Relaxed structures from a DFT study of SiH2SiH2 adsorbed on Si-terminated HfSi(210) (axes b < c < a)

They can include metastable forms and reference structures, such as a clean host or a free molecule. Learned potentials proposed many of the starting structures, and made any amorphous part.

A slab (H4Hf24Si26), relaxed in rev-vdW-DF2 with the first 20 atoms held:
54
Lattice="11.48 0 0 -4.7718 9.3161 0 0 0 22.5" pbc="T T F"
Si 0.788 1.233 6
Si 4.815 4.577 6
Si -1.598 5.891 6
Si 2.429 9.235 6
Hf 9.566 1.217 6.156
Hf 3.223 2.393 6.156
Hf 7.18 5.875 6.156
Hf 0.837 7.051 6.156
Hf 6.514 2.595 6.669
Hf 0.172 3.771 6.669
Hf 4.129 7.253 6.669
Hf -2.214 8.428 6.669
Si 4.923 0.411 6.825
Si 8.95 3.754 6.825
Si 2.537 5.069 6.825
Si 6.564 8.412 6.825
Si 2.329 3.303 8.543
Si 7.395 4.618 8.543
Si -0.057 7.961 8.543
Si 5.009 9.276 8.543
Hf 4.69 4.628 8.75
Hf 0.738 1.114 8.768
Hf -1.654 5.761 8.761
Hf 2.298 9.28 8.755
Hf 4.023 1.327 9.234
Hf 1.643 6 9.239
Si 6.445 2.525 9.347
Hf 9.184 2.498 9.261
Hf 6.783 7.138 9.263
Si -2.317 8.412 9.35
Si 0.084 3.766 9.36
Si 4.056 7.194 9.356
Hf 2.255 3.345 11.185
Hf -0.131 8.007 11.183
Hf 4.983 9.19 11.174
Si -0.105 2.082 11.332
Si 4.937 3.296 11.257
Hf 7.353 4.526 11.251
Si -2.514 6.783 11.269
Si 2.572 7.984 11.341
Hf 1.639 0.132 11.626
Hf 6.72 1.232 11.619
Hf -0.775 4.769 11.684
Hf 4.37 5.893 11.669
Si 9.063 2.421 12.023
Si 4.016 1.207 12.073
Si 1.626 5.857 12.06
Si 6.698 7.358 12.087
Si 8.736 4.193 13.518
Si 6.338 5.492 13.524
H -1.298 4.909 13.662
H 4.721 5.627 13.653
H 8.617 3.773 14.947
H 6.59 5.756 14.975

A slab (H4Hf24Si26), relaxed in rev-vdW-DF2 with the first 20 atoms held:
54
Lattice="11.48 0 0 -4.7718 9.3161 0 0 0 22.5" pbc="T T F"
Si 0.788 1.233 6
Si 4.815 4.577 6
Si -1.598 5.891 6
Si 2.429 9.235 6
Hf 9.566 1.217 6.156
Hf 3.223 2.393 6.156
Hf 7.18 5.875 6.156
Hf 0.837 7.051 6.156
Hf 6.514 2.595 6.669
Hf 0.172 3.771 6.669
Hf 4.129 7.253 6.669
Hf -2.214 8.428 6.669
Si 4.923 0.411 6.825
Si 8.95 3.754 6.825
Si 2.537 5.069 6.825
Si 6.564 8.412 6.825
Si 2.329 3.303 8.543
Si 7.395 4.618 8.543
Si -0.057 7.961 8.543
Si 5.009 9.276 8.543
Hf 0.74 1.101 8.749
Hf -1.632 5.749 8.748
Hf 4.688 4.617 8.757
Hf 2.297 9.269 8.76
Hf 9.175 2.481 9.247
Hf 6.784 7.145 9.235
Hf 4.018 1.33 9.257
Si 6.445 2.522 9.347
Hf 1.633 5.987 9.263
Si 0.081 3.732 9.358
Si 4.052 7.183 9.359
Si -2.312 8.401 9.362
Hf 2.25 3.301 11.178
Hf 7.398 4.523 11.185
Si -2.543 6.706 11.245
Hf -0.155 7.977 11.224
Hf 4.996 9.184 11.19
Si -0.138 2.063 11.344
Si 2.592 7.996 11.346
Si 4.995 3.383 11.352
Hf 6.773 1.262 11.61
Hf 4.405 5.932 11.631
Hf 1.611 0.074 11.678
Hf -0.789 4.741 11.674
Si 4.023 1.276 11.985
Si 1.723 5.785 12.042
Si 9.055 2.544 12.076
Si 6.682 7.199 12.052
Si 0.027 6.623 13.556
Si -1.195 8.877 13.562
H -0.889 5.335 13.707
H -2.79 8.788 13.662
H 3.919 0.054 14.931
H 0.638 6.663 14.921

A slab (H4Hf24Si26), relaxed in rev-vdW-DF2 with the first 20 atoms held:
54
Lattice="11.48 0 0 -4.7718 9.3161 0 0 0 22.5" pbc="T T F"
Si 0.788 1.233 6
Si 4.815 4.577 6
Si -1.598 5.891 6
Si 2.429 9.235 6
Hf 9.566 1.217 6.156
Hf 3.223 2.393 6.156
Hf 7.18 5.875 6.156
Hf 0.837 7.051 6.156
Hf 6.514 2.595 6.669
Hf 0.172 3.771 6.669
Hf 4.129 7.253 6.669
Hf -2.214 8.428 6.669
Si 4.923 0.411 6.825
Si 8.95 3.754 6.825
Si 2.537 5.069 6.825
Si 6.564 8.412 6.825
Si 2.329 3.303 8.543
Si 7.395 4.618 8.543
Si -0.057 7.961 8.543
Si 5.009 9.276 8.543
Hf 4.686 4.596 8.739
Hf 2.296 9.281 8.738
Hf 0.737 1.105 8.752
Hf -1.649 5.756 8.764
Hf 4.03 1.341 9.237
Hf 9.169 2.481 9.248
Hf 1.65 5.985 9.26
Hf 6.795 7.143 9.255
Si 4.078 7.161 9.348
Si -2.312 8.417 9.345
Si 6.447 2.532 9.38
Si 0.075 3.749 9.357
Si 2.589 7.963 11.128
Hf 2.236 3.269 11.168
Hf 7.358 4.525 11.2
Hf -0.165 8.002 11.22
Hf 4.976 9.176 11.174
Si -0.175 2.052 11.33
Si 4.945 3.322 11.364
Si -2.544 6.723 11.368
Hf 1.58 0.067 11.627
Hf -0.865 4.688 11.629
Hf 6.727 1.188 11.686
Hf 4.316 5.915 11.698
Si 3.939 1.209 12.039
Si 1.548 5.711 12.047
Si 9.008 2.524 12.072
Si 6.644 7.189 12.06
Si 1.194 8.567 13.619
H 6.826 0.59 13.677
H 4.132 6.588 13.732
Si 2.568 6.671 13.944
H 0.386 8.786 14.873
H 2.381 5.823 15.169

A slab (H4Hf24Si26), relaxed in rev-vdW-DF2 with the first 20 atoms held:
54
Lattice="11.48 0 0 -4.7718 9.3161 0 0 0 22.5" pbc="T T F"
Si 0.788 1.233 6
Si 4.815 4.577 6
Si -1.598 5.891 6
Si 2.429 9.235 6
Hf 9.566 1.217 6.156
Hf 3.223 2.393 6.156
Hf 7.18 5.875 6.156
Hf 0.837 7.051 6.156
Hf 6.514 2.595 6.669
Hf 0.172 3.771 6.669
Hf 4.129 7.253 6.669
Hf -2.214 8.428 6.669
Si 4.923 0.411 6.825
Si 8.95 3.754 6.825
Si 2.537 5.069 6.825
Si 6.564 8.412 6.825
Si 2.329 3.303 8.543
Si 7.395 4.618 8.543
Si -0.057 7.961 8.543
Si 5.009 9.276 8.543
Hf 2.301 9.276 8.742
Hf 0.731 1.105 8.77
Hf 4.686 4.609 8.751
Hf -1.646 5.77 8.752
Hf 4.023 1.339 9.246
Hf 9.174 2.49 9.239
Hf 1.644 5.989 9.238
Hf 6.808 7.132 9.217
Si 0.069 3.759 9.348
Si 6.448 2.525 9.356
Si 4.069 7.175 9.38
Si -2.304 8.422 9.373
Hf 2.239 3.352 11.187
Hf 7.385 4.522 11.177
Hf -0.131 8.005 11.191
Hf 4.989 9.169 11.213
Si -0.152 2.118 11.308
Si -2.486 6.734 11.328
Si 2.531 7.984 11.277
Si 4.95 3.33 11.361
Hf 6.743 1.252 11.632
Hf -0.781 4.744 11.632
Hf 1.555 0.084 11.714
Hf 4.382 5.939 11.711
Si 6.74 7.115 11.948
Si 9.033 2.578 12.043
Si 3.994 1.197 12.064
Si 1.6 5.882 12.07
Si 11.006 0.233 13.641
Si 4.482 8.02 13.628
H 4.536 6.444 13.773
H -3.683 9.286 13.777
H 3.339 8.346 14.546
H -0.653 1.372 14.599

A slab (H4Hf24Si26), relaxed in rev-vdW-DF2 with the first 20 atoms held:
54
Lattice="11.48 0 0 -4.7718 9.3161 0 0 0 22.5" pbc="T T F"
Si 0.788 1.233 6
Si 4.815 4.577 6
Si -1.598 5.891 6
Si 2.429 9.235 6
Hf 9.566 1.217 6.156
Hf 3.223 2.393 6.156
Hf 7.18 5.875 6.156
Hf 0.837 7.051 6.156
Hf 6.514 2.595 6.669
Hf 0.172 3.771 6.669
Hf 4.129 7.253 6.669
Hf -2.214 8.428 6.669
Si 4.923 0.411 6.825
Si 8.95 3.754 6.825
Si 2.537 5.069 6.825
Si 6.564 8.412 6.825
Si 2.329 3.303 8.543
Si 7.395 4.618 8.543
Si -0.057 7.961 8.543
Si 5.009 9.276 8.543
Hf 0.731 1.112 8.756
Hf 4.682 4.596 8.761
Hf -1.634 5.759 8.759
Hf 2.294 9.256 8.76
Hf 9.177 2.481 9.246
Hf 1.647 5.989 9.234
Hf 6.785 7.153 9.239
Hf 4.039 1.334 9.259
Si 4.063 7.17 9.347
Si 6.457 2.521 9.352
Si 0.076 3.757 9.359
Si -2.315 8.433 9.363
Hf 2.224 3.365 11.183
Hf 7.357 4.5 11.197
Si -2.612 6.673 11.175
Hf -0.135 7.971 11.22
Hf 4.991 9.176 11.189
Si 4.965 3.347 11.329
Si 2.604 7.933 11.278
Si -0.147 2.078 11.357
Hf -0.796 4.759 11.646
Hf 4.334 5.881 11.623
Hf 1.561 0.05 11.69
Hf 6.759 1.224 11.671
Si 3.898 1.329 12.028
Si 1.629 5.824 12.048
Si 9.057 2.548 12.068
Si 6.601 7.166 12.056
Si -1.699 7.579 13.232
Si 0.404 9.299 13.498
H -2.743 8.78 13.592
H 6.58 0.79 13.652
H -1.979 6.764 14.459
H 4.802 0.091 14.945
